Relaxed structures: amorphous Ti54Bi40Ba6 oxide

A learned potential made each cell by melting and quenching, and DFT then relaxed it at 0 K.

A cell of the glass, with its volume free (Ba2Bi14O61Ti19), relaxed in r2SCAN+rVV10:
96
Lattice="11.2169 0 0 0 11.2169 0 0 0 11.2169" pbc="T T T"
O 1.341 6.462 0.123
O 10.281 8.595 0.21
Bi 5.577 3.716 0.328
O 2.59 3.953 0.361
Ti 2.818 1.935 0.606
O 3.348 0.153 0.923
O 5.832 10.34 0.858
Ti 10.9 10.087 1.195
O 9.592 0.14 1.49
O 9.141 3.806 1.526
O 4.46 2.453 1.646
Bi 0.853 4.018 1.826
Bi 10.22 6.873 1.816
O 1.634 2.024 2.015
O 6.395 4.072 2.347
O 1.049 9.941 2.391
O 8.268 6.298 2.48
O 9.747 8.856 2.518
Bi 5.27 0.407 2.604
Bi 2.482 8.301 2.685
Ti 8.085 4.552 2.805
O 7.354 1.2 3
Ti 8.967 0.585 3.172
O 2.284 4.86 3.25
O 0.53 7.416 3.493
O 3.863 9.818 3.568
O 10.271 1.836 3.683
O 10.73 4.739 3.725
Bi 4.51 3.808 3.808
O 5.272 5.828 4.035
Ti 10.237 8.977 4.294
Ba 1.683 0.731 4.487
O 9.175 10.514 4.457
O 4.125 1.566 4.62
O 8.428 4.01 4.635
O 2.99 7.536 4.746
Ti 10.152 3.228 4.796
Bi 1.154 5.597 4.879
O 5.918 10.996 4.927
O 9.48 7.586 5.157
Ti 4.772 9.64 5.22
O 0.443 9.722 5.21
Ti 4.431 6.576 5.354
O 5.695 8.046 5.373
O 5.94 3.168 5.452
O 0.733 3.36 5.519
Ti 5.486 1.439 5.875
O 3.546 4.922 5.96
O 3.201 10.202 6.232
O 9.729 2.358 6.47
Bi 1.455 8.624 6.706
Bi 7.573 4.056 6.805
O 7.313 6.295 6.759
O 7.19 1.303 6.918
Ti 9.165 7.143 6.889
O 5.517 9.635 7.176
Bi 9.12 0.294 7.322
O 9.701 5.332 7.29
Ti 6.386 7.869 7.316
O 4.652 6.712 7.355
O 4.482 1.166 7.52
O 1.743 1.364 7.587
O 10.681 7.894 7.565
O 8.063 8.549 7.615
Bi 0.351 2.973 7.678
Ti 4.052 4.926 7.813
Ti 4.019 10.38 7.948
O 5.528 4.061 8.096
O 0.756 10.029 8.156
O 3.236 8.695 8.443
O 2.691 3.718 8.474
O 10.635 1.203 8.782
Ti 3.155 1.956 8.834
O 0.809 5.813 8.753
Bi 6.429 1.356 9.134
Ti 10.14 5.125 9.174
O 6.032 7.7 9.212
Ti 0.949 0.203 9.273
O 8.254 0.213 9.311
O 8.818 3.798 9.366
Ti 4.23 7.554 9.449
O 3.011 11.11 9.376
O 5.435 10.614 9.495
O 3.552 5.847 9.57
Bi 0.298 7.875 9.721
O 9.618 6.668 9.884
O 1.779 1.813 10.214
O 4.336 2.173 10.274
Ti 1.772 5.108 10.257
O 0.041 4.139 10.44
Ba 7.743 9.168 10.51
O 0.487 10.661 10.871
Bi 9.279 2.458 10.999
O 3.95 8.508 11.018
Ti 4.357 10.313 11.01
O 7.099 2.263 11.179

A cell of the glass, with its volume free (Ba2Bi14O61Ti19), relaxed in r2SCAN+rVV10:
96
Lattice="11.0281 0 0 0 11.0281 0 0 0 11.0281" pbc="T T T"
Bi 2.677 3.026 0.028
O 10.305 8.58 0.049
O 2.024 9.608 0.049
Ti 0.306 10.144 0.036
Bi 3.831 10.701 0.638
Ti 6.324 2.615 0.948
Ti 9.557 4.123 0.886
O 3.11 5.434 0.886
O 0.355 3.837 0.965
O 7.637 3.9 0.957
O 4.635 3.284 1.079
Bi 1.121 6.306 1.343
O 7.531 7.145 1.488
O 2.789 1.137 1.68
O 6.672 9.699 1.697
O 10.637 10.654 1.669
Bi 8.916 8.961 1.949
Bi 5.487 7.729 1.985
Bi 0.42 1.617 2.07
O 9.425 2.415 2.139
O 5.749 5.447 2.095
O 9.425 5.455 2.061
O 6.456 1.37 2.234
O 2.213 7.758 2.535
Ti 4.141 4.543 2.647
Ti 7.578 5.457 2.629
O 2.413 3.633 2.935
O 4.462 10.528 2.859
Ti 6.345 10.774 3.193
O 0.85 5.772 3.348
O 8.268 10.821 3.593
O 4.822 3.308 3.775
O 7.691 3.708 3.774
O 3.894 5.998 3.766
Bi 3.568 1.247 3.873
O 9.902 8.66 3.866
Ti 9.154 2.579 4.024
O 7.477 6.381 4.134
Ti 2.273 6.952 4.158
Ti 1.282 4.105 4.304
O 10.552 0.958 4.428
O 10.42 3.759 4.42
O 6.189 9.294 4.625
Ti 9.629 10.238 4.671
O 5.712 0.938 4.847
O 3.437 8.179 5.241
O 2.224 10.893 5.204
O 1.603 2.512 5.342
O 0.98 7.821 5.271
Bi 6.236 3.012 5.37
Bi 5.498 7.22 5.404
O 1.988 5.269 5.462
O 8.303 1.99 5.713
Ba 9.755 6.364 5.683
Ti 0.843 0.989 5.936
Ti 1.984 9.13 5.959
O 8.623 9.794 6.166
O 0.081 10.101 6.175
Bi 6.441 10.415 6.492
O 5 5.243 6.876
O 4.034 2.583 7.087
O 10.425 1.213 7.233
O 9.678 3.917 7.279
O 5.749 8.33 7.277
Bi 2.994 4.53 7.507
O 7.651 5.951 7.467
Ti 8.73 2.311 7.553
Ti 9.859 10.179 7.594
O 4.364 10.729 7.579
O 2.128 8.837 7.738
O 1.736 0.955 7.753
O 7.114 3.126 7.911
Ti 6.419 4.882 8.043
Ti 3.521 1.187 8.106
O 0.4 5.821 8.105
O 10.01 8.391 8.054
O 8.291 0.362 8.218
Ti 10.575 4.326 8.807
Bi 4.472 8.853 8.905
O 1.106 3.249 8.98
Bi 0.834 7.694 9.026
Ti 0.275 1.499 9.073
O 3.306 6.661 9.052
O 10.774 10.595 9.257
O 9.713 2.434 9.354
O 3.833 4.138 9.553
O 6.497 9.609 9.568
O 6.032 5.58 9.685
Ba 8.024 7.269 9.775
O 3.51 1.223 9.948
O 9.651 5.066 10.228
Bi 7.75 0.063 10.284
Ti 4.251 5.843 10.336
O 6.374 1.61 10.465
O 0.681 1.171 10.88
O 4.859 7.574 11.024

A cell of the glass, with its volume free (Ba2Bi14O61Ti19), relaxed in r2SCAN+rVV10:
96
Lattice="10.8759 0 0 0 10.8759 0 0 0 10.8759" pbc="T T T"
O 3.409 6.804 0.023
O 9.156 4.469 0.061
Bi 10.367 6.311 0.242
Ti 6.93 8.296 0.197
O 1.518 9.659 0.166
Bi 3.894 10.722 0.259
O 0.006 2.179 0.484
O 2.751 1.78 0.603
O 6.957 3.607 0.709
Ti 9.1 2.829 0.853
O 5.138 8.82 0.863
O 6.135 6.508 0.983
O 7.895 1.257 1.199
Bi 5.039 2.801 1.418
Ti 4.538 7.178 1.541
O 10.613 8.233 1.549
O 7.439 9.554 1.94
Ti 1.448 9.238 2.022
O 5.249 0.522 2.121
Bi 1.283 1.883 2.207
O 0.117 10.841 2.241
O 9.97 5.829 2.325
O 2.772 10.464 2.303
O 1.414 4.593 2.374
O 4.043 5.443 2.366
O 2.522 7.661 2.392
Ti 7.259 0.291 2.643
O 9.696 3.232 2.568
O 8.189 7.317 2.679
Ba 7.34 4.982 2.938
Ti 2.464 5.865 3.106
Ti 10.042 7.601 3.222
O 6.079 2.628 3.365
O 5.288 7.722 3.434
Ti 10.631 4.57 3.586
Ti 7.224 8.376 3.743
O 8.738 0.629 3.819
O 0.604 9.044 3.796
Bi 4.272 10.636 3.968
O 3.533 1.869 4.12
O 0.585 6.539 4.181
O 9.06 8.896 4.239
O 6.48 10.234 4.24
Ti 10.287 10.604 4.178
O 1.169 3.74 4.77
O 5.455 4.897 4.826
O 0.806 0.92 4.857
Ti 5.094 3.119 4.9
O 9.438 4.862 4.886
O 3.167 6.256 4.871
O 7.058 7.102 5.066
Ti 5.014 6.822 5.187
Bi 1.91 8.123 5.341
Ti 2.119 2.383 5.41
O 6.392 2.625 6.055
O 4.446 8.338 6.094
O 10.2 10.124 6.053
Bi 7.253 0.376 6.219
O 4.951 0.435 6.303
O 3.653 3.201 6.26
Bi 7.613 5.258 6.378
O 9.434 1.601 6.905
O 2.087 10.177 6.938
Ti 0.19 0.605 6.954
Ba 0.719 5.09 7.024
O 0.59 7.746 7.035
O 1.373 2.111 7.086
O 5.736 6.407 7.078
O 6.958 9.185 7.19
Ti 3.749 10.69 7.516
O 9.033 6.281 7.613
Bi 9.369 8.367 7.612
Ti 5.614 8.164 7.762
Bi 5.198 2.683 8.09
O 2.832 6.598 8.158
O 6.973 1.165 8.348
Ti 8.909 2.62 8.34
O 7.505 3.841 8.27
O 10.411 3.479 8.634
O 4.297 9.346 8.622
O 0.128 0.105 8.728
O 3.533 1.143 8.704
Bi 1.857 8.5 8.771
Bi 1.396 2.366 9.55
O 6.258 7.679 9.461
O 10.55 8.292 9.509
O 4.886 4.525 9.566
Ti 3.369 5.586 9.586
O 1.965 4.454 9.672
O 8.855 1.75 9.967
Bi 7.048 5.267 10.08
Ti 7.229 0.798 10.176
O 7.592 9.92 10.202
O 5.524 1.407 10.562
Bi 10.264 10.154 10.725
O 8.457 7.234 10.856

A cell of the glass, with its volume free (Ba2Bi14O61Ti19), relaxed in r2SCAN+rVV10:
96
Lattice="11.1588 0 0 0 11.1588 0 0 0 11.1588" pbc="T T T"
Ti 4.223 7.842 0.089
O 4.281 6.006 0.274
Bi 0.968 9.831 0.371
O 4.523 3.102 0.467
Ti 9.369 8.603 0.454
Ti 6.231 9.88 0.684
O 9.245 4.352 0.771
O 2.81 8.638 0.824
O 0.067 0.891 1.058
Bi 11.106 5.543 1.268
O 6.52 4.823 1.495
O 4.92 10.846 1.486
O 7.791 9.273 1.643
O 5.189 8.325 1.668
O 9.436 7.129 1.87
Ti 8.061 4.033 2.135
O 10.541 9.468 2.073
Bi 8.87 0.398 2.21
O 2.049 10.59 2.24
O 1.998 2.441 2.324
O 2.15 5.431 2.394
O 7.708 2.304 2.482
Ti 3.731 9.621 2.474
Bi 7.435 7.081 2.634
Ti 1.09 0.912 2.759
Ba 4.985 1.965 2.763
O 11.094 4.261 3.033
Bi 3.984 6.047 3.174
Ti 1.722 3.885 3.392
O 3.249 8.108 3.446
O 10.566 0.787 3.52
O 8.193 5.123 3.572
Ti 10.189 8.404 3.569
O 0.348 7.24 3.832
O 3.677 3.959 3.976
O 3.995 10.642 3.956
O 8.192 0.084 4.278
O 8.501 7.918 4.297
O 1.787 1.043 4.562
O 10.622 9.585 4.977
Bi 1.864 8.019 5.229
Ti 9.694 0.253 5.259
O 1.365 3.637 5.293
O 3.022 6.187 5.254
Ti 3.341 0.459 5.439
O 4.838 1.535 5.437
Ba 10.034 4.93 5.561
O 10.077 2.019 5.72
Bi 6.766 7.301 6.014
Bi 3.39 4.24 6.232
Ti 0.711 2.024 6.274
Bi 6.637 1.561 6.628
O 0.107 7.493 6.591
O 3.184 10.197 6.582
O 0.376 0.104 6.714
O 5.629 5.455 6.675
O 9.106 10.539 6.841
O 8.398 6.434 6.86
O 2.472 1.463 6.99
Ti 10.677 9.404 6.981
O 7.771 3.56 7.487
O 0.38 3.114 7.707
O 5.299 2.749 7.82
O 6.896 8.264 7.895
Ti 1.928 11.045 8.013
O 6.08 0.048 8.089
Ti 6.275 4.471 8.085
O 2.259 5.116 8.08
O 1.094 9.361 8.133
Bi 4.785 9.399 8.244
O 9.778 8.532 8.394
Ti 8.351 7.041 8.713
Bi 0.44 7.204 8.833
O 9.848 5.907 9.026
Ti 1.356 3.636 9.229
Bi 8.246 10.548 9.169
O 3.431 10.88 9.169
O 4.724 4.747 9.301
O 7.212 5.659 9.254
O 2.763 2.659 9.449
O 0.854 0.511 9.473
O 9.129 1.419 9.534
O 3.375 7.502 9.467
Bi 8.841 3.742 9.58
Ti 3.2 5.707 9.641
Bi 4.694 1.669 9.71
O 6.707 3.294 10.136
O 5.407 9.03 10.344
O 11.138 3.044 10.402
O 8.174 8.02 10.408
Ti 10.755 1.263 10.454
O 1.636 5.147 10.479
O 9.766 10.294 10.849
O 6.993 0.033 10.919
Ti 5.545 4.399 11.098
O 11.047 7.876 11.054

A cell of the glass, with its volume free (Ba3Bi14O62Ti19), relaxed in r2SCAN+rVV10:
98
Lattice="11.1386 0 0 0 11.1386 0 0 0 11.1386" pbc="T T T"
Ba 5.886 0.171 0.141
O 7.778 2.05 0.28
Ti 9.841 1.885 0.438
O 0.492 2.412 0.42
O 3.219 3.893 0.539
O 8.256 7.26 0.457
O 4.728 6.321 0.809
Ti 9.587 9.544 0.753
O 0.278 5.33 0.925
O 5.59 8.799 0.926
O 9.972 0.23 1.027
Ti 1.16 7.048 0.981
Ti 6.53 7.177 1.133
Ti 5.162 4.331 1.165
O 6.885 4.989 1.22
Bi 9.186 5.244 1.304
O 2.773 8.047 1.38
O 10.898 8.071 1.418
O 2.224 11.135 1.4
O 5.593 2.626 1.893
O 9.39 3.072 1.906
Bi 1.482 3.818 1.878
Ti 7.486 2.496 2.293
O 8.819 9.384 2.347
Ti 3.677 6.633 2.412
O 1.998 5.99 2.484
O 7.481 0.894 2.793
O 4.446 4.923 2.854
O 6.869 7.237 2.9
O 4.532 11.08 3.082
Bi 2.529 10.094 3.169
Bi 4.053 1.922 3.543
Bi 9.917 7.708 3.559
O 7.464 3.57 3.882
O 4.261 7.5 3.9
Ba 6.692 9.835 3.887
O 0.356 8.989 4.097
O 2.053 0.853 4.215
O 1.144 3.622 4.595
Bi 5.987 6.021 4.574
O 0.146 6.211 4.566
Bi 0.037 1.635 4.735
O 4.958 1.828 5.486
Ti 8.086 3.582 5.564
Ti 0.242 4.853 5.635
O 8.093 5.596 5.598
O 9.444 8.253 5.715
O 10.295 10.941 5.743
O 9.924 3.586 5.796
Bi 2.805 7.32 5.762
Ti 11.132 9.429 5.922
O 7.934 1.705 6.028
O 6.654 7.668 6.006
O 1.858 9.632 6.233
O 4.333 5.784 6.263
O 4.264 8.827 6.377
O 6.424 10.693 6.537
Bi 2.881 2.446 6.743
Ti 8.453 7.008 6.709
Ti 6.306 1.622 6.809
O 0.702 1.697 6.78
O 6.684 3.64 6.839
O 1.599 4.945 6.987
O 10.174 5.99 7.205
Ti 5.984 9.114 7.215
O 3.464 0.51 7.46
Ti 3.16 9.943 7.6
O 10.899 9.164 7.798
O 2.169 7.513 7.903
Bi 5.348 5.142 8.026
O 7.707 8.696 8.032
O 4.482 3.132 8.145
Ba 8.967 10.97 8.058
Bi 11.081 3.033 8.366
O 8.041 6.242 8.485
O 6.712 1.321 8.618
Ti 1.911 5.856 8.637
O 4.906 9.471 8.713
O 1.991 2.735 8.93
Ti 9.858 5.861 9.038
O 2.235 9.789 9.249
O 3.491 5.315 9.288
Ti 0.64 8.687 9.297
O 0.404 5.068 9.364
Bi 7.446 3.148 9.635
O 9.773 1.784 9.662
O 9.997 7.516 9.664
Ti 7.907 7.888 9.736
Ti 3.633 3.083 9.953
O 6.214 7.286 10.026
O 1.512 7.191 10.302
O 9.152 4.625 10.42
O 3.692 1.396 10.502
O 5.448 3.669 10.466
Bi 4.163 8.039 10.491
O 8.273 9.621 10.541
O 11.135 9.787 10.532
Bi 1.601 0.502 10.64

A cell of the glass, with its volume free (Ba2Bi14O61Ti19), relaxed in r2SCAN+rVV10:
96
Lattice="11.0294 0 0 0 11.0294 0 0 0 11.0294" pbc="T T T"
O 10.11 0.871 0.054
O 8.517 5.064 0.429
O 5.935 1.778 0.621
O 0.124 9.452 0.582
Ti 4.041 8.38 0.706
Bi 3.716 4.529 0.757
O 7.619 10.778 0.829
O 5.926 5.459 0.93
O 4.727 10.157 0.917
Bi 10.67 4.23 0.981
O 1.821 0.278 1.239
O 1.676 4.931 1.409
Ti 8.711 6.787 1.502
O 2.442 8.371 1.523
O 10.535 6.315 1.606
Ti 9.125 0.56 1.737
O 8.751 2.255 1.95
O 8.868 8.597 1.931
O 5.249 7.806 2.077
Ti 1.078 9.635 2.185
O 3.699 2.866 2.261
Bi 3.545 0.699 2.619
O 3.985 5.361 2.791
Ti 5.745 6.041 2.823
O 10.631 10.818 2.797
Bi 6.46 9.72 2.911
O 7.74 6.361 2.959
Bi 1.258 6.316 3.128
O 0.184 8.446 3.31
O 8.31 10.953 3.328
O 6.18 4.257 3.534
O 2.319 10.096 3.59
Ti 9.516 9.362 3.651
Ti 4.588 3.491 3.788
O 10.944 4.902 4.004
O 5.317 1.81 4.31
O 7.774 8.712 4.286
O 2.346 1.762 4.362
Ba 8.065 2.562 4.43
O 5.837 6.725 4.637
O 5.019 10.192 4.682
Ti 7.694 6.953 4.927
Bi 0.915 0.001 5.103
O 9.65 7.128 5.174
Bi 3.609 8.399 5.34
O 8.184 5.113 5.395
O 9.953 9.873 5.412
O 3.891 3.867 5.451
Ti 10.038 5.126 5.572
O 2.231 6.479 5.637
O 7.305 0.514 5.778
Ti 5.506 0.603 5.796
Ti 2.66 2.527 5.976
O 10.096 3.389 6.13
O 2.132 9.639 6.3
O 3.893 1.385 6.763
O 7.467 7.623 6.779
O 1.289 1.307 6.86
Ba 6.094 5.115 6.992
Bi 9.67 8.434 6.955
O 1.737 3.827 7.05
Ti 1.982 5.707 7.197
O 6.307 2.158 7.315
O 10.843 5.764 7.277
O 4.569 8.055 7.322
O 5.688 10.394 7.364
Ti 7.681 0.601 7.667
O 9.313 1.182 7.651
Bi 10.997 2.566 7.953
Ti 6.302 8.827 7.993
O 8.132 9.735 7.997
O 3.683 5.429 8.073
O 1.987 7.172 8.379
Bi 2.739 10.568 8.377
Bi 4.685 2.547 8.642
O 8.212 5.354 8.803
Ti 9.93 5.742 8.938
Ti 3.917 7.054 8.964
O 5.862 6.811 9.136
O 0.878 9.807 9.291
O 7.202 0.903 9.489
O 10.06 7.459 9.503
O 4.475 0.687 9.622
O 1.583 1.252 9.564
O 6.184 3.976 9.762
O 6.35 9.402 9.799
O 3.457 8.836 9.864
O 11.022 4.703 9.959
Bi 1.078 7.877 10.328
Ti 6.893 5.748 10.365
Bi 8.508 9.332 10.415
Ti 0.719 0.179 10.733
Ti 5.825 0.162 10.758
Bi 7.665 2.671 10.772
O 3.721 6.638 10.829
O 7.693 7.39 11.026
